Relaxed structures from a DFT study of Mg on Ni's site at the 1/2⟨110⟩ edge dislocation in Ni (Fm-3m)

They can include metastable forms and reference structures, such as a clean host or a free molecule. Learned potentials proposed many of the starting structures, and made any amorphous part.

The defect in the dipole's cell (MgNi743, net moment 476.6 μB), relaxed in RPBE with the first 504 atoms held:
744
Lattice="39.1815 0 0 0.065 24.6281 2.177 0 0 8.7077" pbc="T T T"
Ni 5.108 1.244 0.644
Ni 7.734 1.296 0.631
Ni 10.379 1.299 0.629
Ni 13.014 1.258 0.639
Ni 28.683 6.847 0.636
Ni 23.668 6.92 0.636
Ni 26.174 6.865 0.636
Ni 31.193 6.863 0.636
Ni 33.701 6.915 0.635
Ni 21.172 7.009 0.636
Ni 36.202 7.001 0.634
Ni 18.698 7.128 0.649
Ni 38.684 7.111 0.64
Ni 31.269 0.728 0.726
Ni 33.866 0.796 0.716
Ni 36.464 0.9 0.699
Ni 18.248 1.038 0.679
Ni 39.068 1.021 0.682
Ni 2.495 1.144 0.663
Ni 15.633 1.165 0.658
Ni 1.95 7.242 0.672
Ni 16.267 7.271 0.694
Ni 4.35 7.377 0.751
Ni 13.881 7.39 0.792
Ni 6.726 7.414 0.866
Ni 9.112 7.386 0.933
Ni 11.504 7.396 0.901
Ni 17.029 3.124 1.344
Ni 3.725 3.226 1.322
Ni 14.4 3.247 1.309
Ni 6.372 3.305 1.284
Ni 9.052 3.316 1.261
Ni 11.738 3.307 1.273
Ni 24.807 2.797 1.403
Ni 27.382 2.752 1.409
Ni 29.956 2.751 1.409
Ni 32.53 2.794 1.404
Ni 22.227 2.881 1.39
Ni 35.106 2.874 1.392
Ni 19.637 2.994 1.37
Ni 37.691 2.981 1.375
Ni 1.107 3.103 1.352
Ni 29.931 8.911 1.356
Ni 32.411 8.943 1.363
Ni 34.887 9.013 1.372
Ni 37.35 9.117 1.386
Ni 0.614 9.246 1.412
Ni 17.6 9.268 1.424
Ni 34.765 15.207 1.408
Ni 3.046 9.382 1.454
Ni 15.171 9.404 1.471
Ni 5.475 9.473 1.51
Ni 12.743 9.474 1.529
Ni 37.196 15.342 1.452
Ni 0.458 15.472 1.48
Ni 2.919 15.581 1.495
Ni 5.393 15.655 1.505
Ni 7.874 15.692 1.512
Ni 10.355 15.694 1.513
Ni 12.835 15.663 1.506
Ni 7.901 9.487 1.557
Ni 10.321 9.48 1.565
Ni 7.706 5.32 1.839
Ni 10.4 5.315 1.826
Ni 4.979 5.29 1.928
Ni 13.115 5.297 1.888
Ni 18.449 5.08 2.047
Ni 2.304 5.186 2.016
Ni 15.824 5.208 1.991
Ni 26.131 4.813 2.101
Ni 28.675 4.793 2.104
Ni 31.219 4.811 2.102
Ni 23.583 4.872 2.093
Ni 33.765 4.868 2.095
Ni 21.026 4.964 2.076
Ni 36.318 4.956 2.081
Ni 38.884 5.065 2.058
Ni 33.618 11.035 2.101
Ni 36.073 11.129 2.122
Ni 38.519 11.255 2.146
Ni 6.521 23.87 2.143
Ni 9.123 23.899 2.14
Ni 11.729 23.88 2.143
Ni 1.777 11.389 2.175
Ni 4.22 11.498 2.208
Ni 13.998 11.509 2.219
Ni 6.668 11.551 2.242
Ni 35.863 17.345 2.189
Ni 38.304 17.478 2.225
Ni 1.602 17.592 2.234
Ni 4.101 17.68 2.233
Ni 6.608 17.737 2.232
Ni 11.627 17.743 2.233
Ni 9.118 17.758 2.233
Ni 32.679 23.351 2.227
Ni 35.293 23.446 2.207
Ni 37.903 23.568 2.189
Ni 1.325 23.69 2.171
Ni 3.924 23.797 2.155
Ni 14.329 23.814 2.152
Ni 9.111 11.559 2.261
Ni 11.552 11.55 2.251
Ni 1.19 1.083 2.85
Ni 16.941 1.103 2.846
Ni 3.801 1.199 2.83
Ni 14.324 1.217 2.825
Ni 6.419 1.277 2.813
Ni 9.055 1.302 2.806
Ni 11.7 1.285 2.81
Ni 29.938 6.85 2.813
Ni 24.92 6.888 2.813
Ni 27.428 6.852 2.813
Ni 32.447 6.885 2.813
Ni 22.418 6.961 2.812
Ni 34.953 6.954 2.812
Ni 19.931 7.065 2.817
Ni 37.446 7.053 2.812
Ni 0.732 7.174 2.829
Ni 17.476 7.196 2.843
Ni 34.812 13.142 2.85
Ni 29.968 0.711 2.905
Ni 32.568 0.757 2.899
Ni 35.164 0.845 2.885
Ni 37.765 0.959 2.868
Ni 3.156 7.313 2.882
Ni 15.07 7.342 2.914
Ni 37.253 13.266 2.881
Ni 0.512 13.399 2.909
Ni 2.961 13.516 2.931
Ni 5.305 19.762 2.947
Ni 7.85 19.805 2.942
Ni 10.393 19.809 2.942
Ni 12.938 19.773 2.947
Ni 5.539 7.412 2.986
Ni 12.693 7.405 3.028
Ni 5.42 13.593 2.951
Ni 7.882 13.627 2.967
Ni 10.342 13.628 2.97
Ni 12.802 13.6 2.956
Ni 36.792 19.465 3.01
Ni 0.195 19.583 2.977
Ni 2.755 19.685 2.958
Ni 7.917 7.398 3.088
Ni 10.31 7.385 3.107
Ni 34.149 19.347 3.078
Ni 7.709 3.316 3.446
Ni 10.396 3.313 3.439
Ni 38.988 3.041 3.541
Ni 18.335 3.058 3.535
Ni 2.413 3.166 3.515
Ni 15.718 3.189 3.505
Ni 5.044 3.275 3.48
Ni 13.074 3.287 3.467
Ni 31.171 8.923 3.536
Ni 33.65 8.973 3.544
Ni 28.669 2.746 3.586
Ni 23.518 2.835 3.574
Ni 26.095 2.769 3.584
Ni 31.243 2.767 3.585
Ni 33.817 2.83 3.576
Ni 20.934 2.935 3.558
Ni 36.397 2.925 3.561
Ni 36.121 9.061 3.555
Ni 38.576 9.179 3.574
Ni 1.832 9.315 3.608
Ni 16.385 9.34 3.623
Ni 35.98 15.273 3.609
Ni 38.416 15.409 3.645
Ni 3.975 21.765 3.647
Ni 6.55 21.832 3.638
Ni 11.697 21.841 3.638
Ni 14.274 21.78 3.647
Ni 9.123 21.859 3.636
Ni 4.26 9.437 3.658
Ni 13.957 9.45 3.677
Ni 6.689 9.487 3.714
Ni 9.111 9.482 3.743
Ni 11.531 9.481 3.729
Ni 1.686 15.53 3.666
Ni 4.155 15.623 3.677
Ni 6.633 15.678 3.686
Ni 9.115 15.697 3.69
Ni 11.595 15.683 3.687
Ni 35.373 21.423 3.711
Ni 37.983 21.548 3.684
Ni 1.394 21.666 3.663
Ni 9.055 5.318 4.001
Ni 11.751 5.312 4.023
Ni 6.346 5.315 4.052
Ni 14.48 5.262 4.12
Ni 19.742 5.019 4.241
Ni 37.598 5.008 4.248
Ni 0.997 5.125 4.218
Ni 17.145 5.144 4.201
Ni 3.63 5.245 4.156
Ni 24.858 4.838 4.275
Ni 27.404 4.798 4.28
Ni 29.947 4.797 4.28
Ni 32.491 4.835 4.277
Ni 22.306 4.915 4.263
Ni 35.04 4.909 4.266
Ni 32.387 11.005 4.269
Ni 34.847 11.077 4.288
Ni 37.297 11.19 4.31
Ni 0.557 11.322 4.337
Ni 34.66 17.274 4.329
Ni 2.625 23.747 4.339
Ni 5.222 23.839 4.325
Ni 15.63 23.765 4.337
Ni 7.821 23.89 4.318
Ni 10.426 23.895 4.318
Ni 13.029 23.852 4.323
Ni 2.998 11.449 4.368
Ni 5.444 11.532 4.402
Ni 12.774 11.536 4.413
Ni 15.22 11.467 4.377
Ni 7.89 11.559 4.431
Ni 10.331 11.557 4.436
Ni 37.078 17.414 4.389
Ni 0.359 17.538 4.409
Ni 2.849 17.64 4.411
Ni 5.354 17.713 4.409
Ni 12.881 17.723 4.41
Ni 7.863 17.752 4.409
Ni 10.373 17.755 4.41
Ni 33.986 23.393 4.394
Ni 36.598 23.506 4.375
Ni 39.206 23.63 4.357
Ni 18.248 1.038 5.032
Ni 39.068 1.021 5.036
Ni 2.495 1.144 5.017
Ni 5.109 1.244 4.998
Ni 15.633 1.165 5.012
Ni 7.734 1.296 4.985
Ni 10.379 1.299 4.983
Ni 13.014 1.258 4.993
Ni 28.683 6.847 4.99
Ni 23.668 6.92 4.989
Ni 26.174 6.865 4.99
Ni 31.193 6.863 4.99
Ni 33.701 6.915 4.989
Ni 21.172 7.009 4.99
Ni 36.202 7.001 4.988
Ni 18.698 7.128 5.003
Ni 38.684 7.111 4.994
Ni 1.95 7.242 5.026
Ni 16.267 7.271 5.048
Ni 33.589 13.097 5.01
Ni 36.033 13.2 5.043
Ni 31.269 0.728 5.08
Ni 33.866 0.796 5.069
Ni 36.464 0.9 5.053
Ni 4.35 7.376 5.105
Ni 13.881 7.39 5.146
Ni 38.473 13.333 5.073
Ni 1.735 13.461 5.097
Ni 4.189 13.56 5.118
Ni 6.651 13.615 5.137
Ni 9.112 13.63 5.148
Ni 11.572 13.618 5.142
Ni 14.032 13.571 5.123
Ni 1.477 19.636 5.143
Ni 4.031 19.727 5.128
Ni 6.578 19.788 5.12
Ni 9.122 19.812 5.119
Ni 11.665 19.796 5.121
Ni 6.726 7.414 5.22
Ni 35.48 19.403 5.214
Ni 38.089 19.525 5.168
Ni 9.112 7.386 5.287
Ni 11.504 7.395 5.255
Ni 6.372 3.305 5.638
Ni 9.051 3.316 5.615
Ni 11.738 3.307 5.626
Ni 22.227 2.881 5.744
Ni 35.106 2.874 5.746
Ni 19.637 2.994 5.724
Ni 37.691 2.981 5.728
Ni 1.107 3.103 5.706
Ni 17.029 3.124 5.698
Ni 3.725 3.226 5.675
Ni 14.4 3.247 5.663
Ni 29.931 8.911 5.71
Ni 32.411 8.943 5.716
Ni 34.887 9.013 5.726
Ni 37.35 9.117 5.739
Ni 24.807 2.797 5.757
Ni 27.382 2.752 5.762
Ni 29.956 2.751 5.763
Ni 32.53 2.794 5.758
Ni 0.614 9.246 5.765
Ni 17.6 9.268 5.778
Ni 3.046 9.382 5.808
Ni 15.171 9.404 5.825
Ni 34.765 15.207 5.761
Ni 37.196 15.342 5.806
Ni 0.458 15.472 5.834
Ni 2.919 15.581 5.849
Ni 0.1 21.609 5.85
Ni 2.686 21.719 5.832
Ni 5.263 21.803 5.819
Ni 12.985 21.815 5.818
Ni 7.837 21.851 5.813
Ni 10.41 21.855 5.814
Ni 5.475 9.473 5.864
Ni 7.901 9.487 5.911
Ni 10.321 9.48 5.919
Ni 12.743 9.474 5.883
Ni 5.393 15.655 5.858
Ni 7.874 15.692 5.866
Ni 10.355 15.694 5.867
Ni 12.835 15.663 5.86
Ni 34.06 21.365 5.905
Ni 36.681 21.485 5.874
Ni 7.706 5.32 6.193
Ni 10.4 5.315 6.18
Ni 13.115 5.297 6.241
Ni 15.824 5.208 6.345
Ni 4.98 5.29 6.282
Ni 23.583 4.872 6.447
Ni 33.765 4.868 6.449
Ni 21.026 4.964 6.43
Ni 36.318 4.956 6.435
Ni 18.449 5.08 6.401
Ni 38.884 5.065 6.412
Ni 2.304 5.186 6.37
Ni 26.131 4.813 6.455
Ni 28.675 4.793 6.458
Ni 31.219 4.811 6.456
Ni 33.618 11.035 6.455
Ni 36.073 11.129 6.476
Ni 38.519 11.255 6.5
Ni 1.777 11.389 6.529
Ni 35.863 17.345 6.543
Ni 37.903 23.568 6.542
Ni 1.325 23.69 6.525
Ni 3.924 23.797 6.508
Ni 14.329 23.814 6.506
Ni 6.521 23.87 6.497
Ni 9.123 23.899 6.494
Ni 11.729 23.88 6.496
Ni 4.22 11.498 6.562
Ni 13.998 11.509 6.572
Ni 6.668 11.551 6.596
Ni 9.111 11.559 6.614
Ni 11.552 11.55 6.605
Ni 38.304 17.478 6.579
Ni 1.602 17.592 6.588
Ni 4.101 17.68 6.587
Ni 6.608 17.737 6.586
Ni 11.627 17.743 6.587
Ni 9.118 17.758 6.587
Ni 32.679 23.351 6.581
Ni 35.293 23.446 6.561
Ni 35.164 0.845 7.239
Ni 37.765 0.959 7.222
Ni 1.19 1.083 7.204
Ni 16.941 1.103 7.2
Ni 3.801 1.199 7.184
Ni 14.324 1.217 7.179
Ni 6.419 1.277 7.167
Ni 9.056 1.302 7.16
Ni 11.699 1.285 7.164
Ni 29.938 6.85 7.167
Ni 24.92 6.888 7.167
Ni 27.428 6.852 7.167
Ni 32.447 6.885 7.167
Ni 22.418 6.961 7.166
Ni 34.953 6.954 7.166
Ni 19.931 7.065 7.171
Ni 37.446 7.053 7.167
Ni 0.732 7.174 7.183
Ni 17.476 7.196 7.197
Ni 3.156 7.313 7.236
Ni 34.812 13.142 7.204
Ni 37.253 13.266 7.235
Ni 29.968 0.711 7.259
Ni 32.568 0.757 7.253
Ni 15.07 7.342 7.268
Ni 5.539 7.412 7.34
Ni 0.512 13.399 7.263
Ni 2.961 13.516 7.285
Ni 5.42 13.593 7.305
Ni 7.882 13.627 7.321
Ni 10.342 13.628 7.324
Ni 12.802 13.6 7.31
Ni 0.195 19.583 7.331
Ni 2.755 19.685 7.312
Ni 5.305 19.762 7.3
Ni 7.85 19.805 7.296
Ni 10.393 19.809 7.296
Ni 12.938 19.773 7.301
Ni 7.917 7.398 7.442
Ni 12.694 7.405 7.382
Ni 34.149 19.347 7.432
Ni 36.792 19.465 7.364
Ni 10.31 7.385 7.461
Ni 5.044 3.275 7.834
Ni 7.709 3.316 7.8
Ni 10.396 3.314 7.793
Ni 13.074 3.287 7.821
Ni 28.669 2.746 7.94
Ni 23.518 2.835 7.928
Ni 26.095 2.769 7.938
Ni 31.243 2.767 7.939
Ni 33.817 2.83 7.93
Ni 20.934 2.935 7.912
Ni 36.397 2.925 7.915
Ni 38.988 3.041 7.895
Ni 18.335 3.058 7.889
Ni 2.413 3.167 7.869
Ni 15.718 3.19 7.859
Ni 31.171 8.923 7.89
Ni 33.65 8.973 7.898
Ni 36.121 9.061 7.909
Ni 38.576 9.179 7.928
Ni 1.832 9.315 7.962
Ni 16.385 9.34 7.977
Ni 4.26 9.437 8.012
Ni 13.957 9.45 8.031
Ni 35.98 15.273 7.963
Ni 38.416 15.409 7.999
Ni 1.686 15.53 8.02
Ni 4.155 15.623 8.031
Ni 6.633 15.678 8.04
Ni 9.115 15.697 8.045
Ni 11.595 15.683 8.042
Ni 37.984 21.548 8.038
Ni 1.394 21.666 8.017
Ni 3.975 21.765 8.001
Ni 6.55 21.832 7.992
Ni 11.697 21.841 7.992
Ni 14.274 21.78 8.001
Ni 9.123 21.859 7.99
Ni 6.689 9.487 8.068
Ni 9.111 9.482 8.098
Ni 11.531 9.481 8.083
Ni 35.373 21.423 8.065
Ni 6.346 5.315 8.406
Ni 9.054 5.318 8.355
Ni 11.751 5.312 8.377
Ni 3.63 5.245 8.51
Ni 14.48 5.262 8.474
Ni 24.858 4.838 8.629
Ni 27.404 4.798 8.634
Ni 29.947 4.797 8.635
Ni 32.491 4.835 8.631
Ni 22.306 4.915 8.617
Ni 35.04 4.909 8.62
Ni 19.742 5.019 8.595
Ni 37.598 5.008 8.602
Ni 0.997 5.125 8.572
Ni 17.145 5.144 8.556
Ni 32.387 11.005 8.623
Ni 34.847 11.077 8.642
Ni 37.297 11.19 8.664
Ni 0.557 11.322 8.691
Ni 2.998 11.449 8.722
Ni 15.22 11.467 8.731
Ni 34.66 17.274 8.683
Ni 37.078 17.414 8.743
Ni 33.986 23.393 8.749
Ni 36.598 23.506 8.729
Ni 39.206 23.63 8.711
Ni 2.625 23.747 8.694
Ni 5.222 23.839 8.679
Ni 15.63 23.765 8.691
Ni 7.821 23.89 8.672
Ni 10.426 23.895 8.672
Ni 13.029 23.852 8.677
Ni 5.444 11.532 8.757
Ni 12.774 11.536 8.767
Ni 7.89 11.559 8.785
Ni 10.331 11.557 8.79
Ni 0.359 17.538 8.763
Ni 2.85 17.64 8.765
Ni 5.354 17.713 8.763
Ni 12.881 17.723 8.764
Ni 7.863 17.752 8.763
Ni 10.373 17.755 8.764
Ni 33.589 13.097 9.364
Ni 36.033 13.2 9.397
Ni 38.473 13.333 9.427
Ni 1.735 13.461 9.452
Ni 4.189 13.56 9.472
Ni 6.651 13.615 9.491
Ni 9.112 13.63 9.502
Ni 11.572 13.618 9.496
Ni 14.032 13.571 9.477
Ni 38.089 19.525 9.522
Ni 1.477 19.636 9.497
Ni 4.031 19.727 9.482
Ni 6.578 19.788 9.475
Ni 9.121 19.812 9.473
Ni 11.665 19.796 9.475
Ni 35.48 19.403 9.569
Ni 36.681 21.485 10.228
Ni 0.1 21.609 10.204
Ni 2.686 21.719 10.186
Ni 5.263 21.803 10.173
Ni 12.985 21.815 10.173
Ni 7.837 21.851 10.168
Ni 10.41 21.855 10.168
Ni 34.06 21.365 10.259
Ni 26.063 0.735 0.725
Ni 28.669 0.71 0.729
Ni 23.459 0.806 0.715
Ni 20.855 0.913 0.699
Ni 25.08 15.108 1.338
Ni 32.339 15.126 1.35
Ni 24.971 8.945 1.365
Ni 27.45 8.911 1.357
Ni 22.498 9.018 1.376
Ni 20.039 9.128 1.393
Ni 22.622 15.177 1.398
Ni 20.2 15.343 1.448
Ni 17.76 15.484 1.477
Ni 15.304 15.594 1.494
Ni 28.73 17.218 1.931
Ni 26.366 17.193 1.969
Ni 31.101 17.194 1.986
Ni 23.775 11.039 2.105
Ni 26.235 10.986 2.085
Ni 28.695 10.973 2.075
Ni 31.156 10.986 2.083
Ni 21.321 11.133 2.128
Ni 33.471 17.216 2.101
Mg 23.927 17.293 2.089
Ni 18.879 11.271 2.152
Ni 16.441 11.409 2.183
Ni 21.476 17.335 2.188
Ni 19.074 17.49 2.223
Ni 16.621 17.608 2.234
Ni 14.13 17.693 2.233
Ni 27.416 23.32 2.241
Ni 30.053 23.308 2.239
Ni 24.775 23.366 2.228
Ni 22.152 23.463 2.208
Ni 19.54 23.58 2.188
Ni 16.931 23.709 2.17
Ni 27.478 13.048 2.789
Ni 29.919 13.045 2.788
Ni 25.033 13.069 2.816
Ni 32.365 13.066 2.815
Ni 27.365 0.716 2.905
Ni 24.761 0.765 2.897
Ni 22.158 0.855 2.885
Ni 19.551 0.976 2.867
Ni 22.587 13.142 2.853
Ni 20.149 13.277 2.883
Ni 17.708 13.415 2.911
Ni 15.259 13.53 2.934
Ni 20.647 19.479 3.026
Ni 18.049 19.601 2.986
Ni 15.487 19.702 2.961
Ni 23.28 19.447 3.148
Ni 26.003 19.286 3.181
Ni 28.724 19.287 3.216
Ni 31.427 19.287 3.181
Ni 26.21 8.924 3.537
Ni 28.69 8.908 3.532
Ni 23.733 8.977 3.547
Ni 26.273 15.131 3.492
Ni 28.701 15.123 3.477
Ni 31.123 15.116 3.501
Ni 21.266 9.069 3.561
Ni 18.817 9.197 3.583
Ni 23.85 15.139 3.577
Ni 33.551 15.156 3.556
Ni 21.432 15.288 3.604
Ni 18.989 15.421 3.642
Ni 16.537 15.545 3.664
Ni 14.071 15.634 3.678
Ni 32.739 21.32 3.747
Ni 22.043 21.464 3.726
Ni 19.449 21.563 3.689
Ni 16.856 21.684 3.665
Ni 24.727 21.348 3.754
Ni 27.387 21.292 3.78
Ni 30.07 21.288 3.779
Ni 27.514 17.218 4.119
Ni 29.907 17.21 4.126
Ni 32.283 17.189 4.219
Ni 25.005 11.007 4.271
Ni 27.465 10.978 4.254
Ni 29.925 10.976 4.254
Ni 22.546 11.08 4.293
Ni 20.099 11.203 4.316
Ni 17.66 11.341 4.343
Ni 25.142 17.182 4.263
Ni 22.72 17.295 4.354
Ni 20.315 17.425 4.386
Ni 17.861 17.553 4.41
Ni 15.379 17.655 4.411
Ni 26.094 23.335 4.411
Ni 28.731 23.304 4.418
Ni 31.368 23.322 4.411
Ni 23.464 23.408 4.396
Ni 20.839 23.526 4.38
Ni 18.232 23.648 4.357
Ni 28.699 13.045 4.961
Ni 23.81 13.089 5.021
Ni 26.256 13.057 4.976
Ni 31.141 13.051 4.976
Ni 21.368 13.21 5.044
Ni 26.061 0.734 5.078
Ni 28.667 0.707 5.082
Ni 23.459 0.804 5.068
Ni 20.857 0.91 5.052
Ni 18.928 13.346 5.074
Ni 16.485 13.477 5.099
Ni 14.211 19.742 5.13
Ni 16.765 19.654 5.148
Ni 21.946 19.424 5.243
Ni 19.339 19.541 5.18
Ni 24.654 19.316 5.316
Ni 32.793 19.306 5.308
Ni 27.379 19.29 5.383
Ni 30.07 19.285 5.387
Ni 24.971 8.945 5.719
Ni 27.45 8.912 5.71
Ni 22.498 9.018 5.73
Ni 20.04 9.13 5.747
Ni 25.068 15.127 5.714
Ni 27.492 15.123 5.657
Ni 29.912 15.118 5.66
Ni 32.337 15.126 5.704
Ni 22.637 15.213 5.766
Ni 20.205 15.349 5.801
Ni 17.764 15.486 5.831
Ni 15.306 15.595 5.848
Ni 15.563 21.736 5.832
Ni 26.047 21.308 5.94
Ni 31.409 21.295 5.942
Ni 23.384 21.374 5.906
Ni 20.749 21.502 5.888
Ni 18.15 21.626 5.855
Ni 28.727 21.29 5.961
Ni 26.331 17.204 6.344
Ni 28.713 17.22 6.285
Ni 31.097 17.194 6.339
Ni 26.235 10.989 6.438
Ni 28.695 10.974 6.428
Ni 31.156 10.986 6.437
Ni 23.933 17.223 6.442
Ni 23.775 11.038 6.46
Ni 21.322 11.138 6.48
Ni 18.878 11.269 6.505
Ni 16.44 11.409 6.536
Ni 33.47 17.216 6.455
Ni 21.519 17.349 6.528
Ni 19.535 23.584 6.547
Ni 16.929 23.709 6.524
Ni 19.093 17.491 6.577
Ni 16.625 17.608 6.587
Ni 14.131 17.693 6.587
Ni 27.408 23.312 6.592
Ni 30.052 23.307 6.592
Ni 24.774 23.362 6.578
Ni 22.154 23.455 6.563
Ni 27.479 13.049 7.141
Ni 29.92 13.045 7.142
Ni 22.158 0.854 7.237
Ni 19.554 0.972 7.219
Ni 22.587 13.148 7.209
Ni 25.034 13.071 7.175
Ni 32.366 13.066 7.169
Ni 20.145 13.272 7.234
Ni 27.365 0.716 7.258
Ni 24.76 0.765 7.251
Ni 17.706 13.414 7.264
Ni 15.259 13.53 7.288
Ni 18.051 19.599 7.339
Ni 15.488 19.701 7.314
Ni 20.646 19.475 7.387
Ni 26.035 19.309 7.526
Ni 31.427 19.287 7.534
Ni 23.318 19.355 7.457
Ni 28.723 19.289 7.573
Ni 28.704 15.123 7.831
Ni 26.21 8.923 7.89
Ni 28.69 8.907 7.886
Ni 23.733 8.976 7.9
Ni 21.266 9.068 7.913
Ni 18.817 9.195 7.937
Ni 26.285 15.124 7.858
Ni 31.125 15.116 7.854
Ni 23.854 15.169 7.92
Ni 33.552 15.156 7.91
Ni 21.415 15.268 7.96
Ni 18.984 15.419 7.995
Ni 16.535 15.544 8.018
Ni 14.07 15.634 8.031
Ni 19.453 21.56 8.046
Ni 16.856 21.683 8.019
Ni 27.387 21.3 8.134
Ni 30.071 21.289 8.132
Ni 32.739 21.32 8.1
Ni 22.075 21.426 8.074
Ni 24.714 21.353 8.092
Ni 25.138 17.223 8.526
Ni 27.518 17.217 8.476
Ni 29.91 17.211 8.475
Ni 25.005 11.004 8.625
Ni 27.466 10.975 8.607
Ni 29.926 10.975 8.607
Ni 22.547 11.078 8.646
Ni 32.284 17.189 8.572
Ni 22.715 17.259 8.619
Ni 20.097 11.196 8.668
Ni 17.659 11.34 8.697
Ni 20.317 17.418 8.738
Ni 23.462 23.407 8.749
Ni 20.847 23.514 8.729
Ni 18.234 23.646 8.711
Ni 17.862 17.551 8.759
Ni 15.379 17.654 8.764
Ni 26.091 23.336 8.765
Ni 28.731 23.305 8.771
Ni 31.368 23.322 8.765
Ni 26.263 13.041 9.328
Ni 28.703 13.041 9.314
Ni 31.143 13.05 9.33
Ni 23.81 13.096 9.365
Ni 21.359 13.187 9.394
Ni 18.925 13.343 9.427
Ni 16.484 13.477 9.453
Ni 19.346 19.535 9.535
Ni 14.212 19.742 9.483
Ni 16.768 19.653 9.502
Ni 21.99 19.393 9.597
Ni 24.721 19.397 9.641
Ni 27.375 19.295 9.744
Ni 30.072 19.286 9.739
Ni 32.793 19.306 9.662
Ni 27.5 15.114 10.013
Ni 29.917 15.115 10.013
Ni 20.764 21.49 10.231
Ni 18.154 21.623 10.207
Ni 15.564 21.736 10.186
Ni 26.066 21.329 10.309
Ni 28.731 21.292 10.315
Ni 31.409 21.295 10.296
Ni 23.388 21.385 10.267
